Relaxed surfaces of Al2Se3 (Cc)

Miller indices refer to the conventional cell with roughly a = 6.8 Å, b = 11.7 Å, c = 6.8 Å, beta = 109.5°. A slab's termination, or an adsorbate's site, needn't be the most stable one. Unless it was free, the lattice is the bulk crystal's, which may come from another functional.

A (010) slab (16 Al and 24 Se atoms), relaxed in r2SCAN with the first 14 atoms held:
40
Lattice="6.6861 0 0 -2.1389 6.3781 0 0 0 35.7218" pbc="T T F"
Al 5.608 0.715 14.88
Se 5.562 3.166 14.924
Al 1.196 3.904 14.925
Se 1.149 6.355 14.881
Se 2.342 3.232 16.825
Al 2.214 0.922 16.857
Se 4.534 6.316 16.928
Se 1.191 6.316 18.794
Al 5.557 0.922 18.865
Se -1.001 3.232 18.897
Al 2.265 0.715 20.842
Se 2.219 3.166 20.798
Al 4.539 3.904 20.797
Se 4.493 6.355 20.841
Se 1.098 6.342 6.887
Se -1.023 3.175 7.082
Al 5.168 0.984 7.535
Al 2.316 0.665 8.946
Se 2.208 3.145 8.961
Al 4.505 3.903 8.981
Se 4.527 6.326 9.059
Se 3.38 0.053 10.929
Al 1.157 4.117 10.934
Se 5.607 3.13 11.01
Se 2.259 3.124 12.877
Se 0.063 0.041 12.977
Al 4.485 4.109 12.95
Se 3.406 0.041 22.745
Se 5.602 3.124 22.845
Al 1.142 4.109 22.772
Se 2.264 3.13 24.712
Se 0.037 0.053 24.793
Al 4.5 4.117 24.788
Al 1.162 3.903 26.741
Se 1.184 6.326 26.663
Al 5.659 0.665 26.775
Se 5.551 3.145 26.761
Al 1.825 0.984 28.187
Se 2.32 3.175 28.64
Se 4.441 6.342 28.835
